Relaxed crystal structures

KMg2Zn2P3 (R-3m), relaxed in r2SCAN:
{"group": "R-3m", "cell": {"a": 4.223, "c": 33.588}, "sites": [["K", "3a", 0, 0, 0], ["Zn", "6c", 0, 0, 0.1964], ["Mg", "6c", 0, 0, 0.4182], ["P", "3b", 0, 0, 0.5], ["P", "6c", 0, 0, 0.2656]]}

KCdZn3P3 (R3m), relaxed in r2SCAN:
{"group": "R3m", "cell": {"a": 4.157, "c": 33.953}, "sites": [["K", "3a", 0, 0, 0.996], ["Zn", "3a", 0, 0, 0.1921], ["Zn", "3a", 0, 0, 0.7994], ["Zn", "3a", 0, 0, 0.5834], ["Cd", "3a", 0, 0, 0.413], ["P", "3a", 0, 0, 0.498], ["P", "3a", 0, 0, 0.261], ["P", "3a", 0, 0, 0.7288]]}

LiZn4P3 (R3m), relaxed in LAK:
{"group": "R3m", "cell": {"a": 4.024, "c": 30.841}, "sites": [["Li", "3a", 0, 0, 0], ["Zn", "3a", 0, 0, 0.1915], ["Zn", "3a", 0, 0, 0.7906], ["Zn", "3a", 0, 0, 0.3987], ["Zn", "3a", 0, 0, 0.6064], ["P", "3a", 0, 0, 0.4882], ["P", "3a", 0, 0, 0.268], ["P", "3a", 0, 0, 0.7124]]}
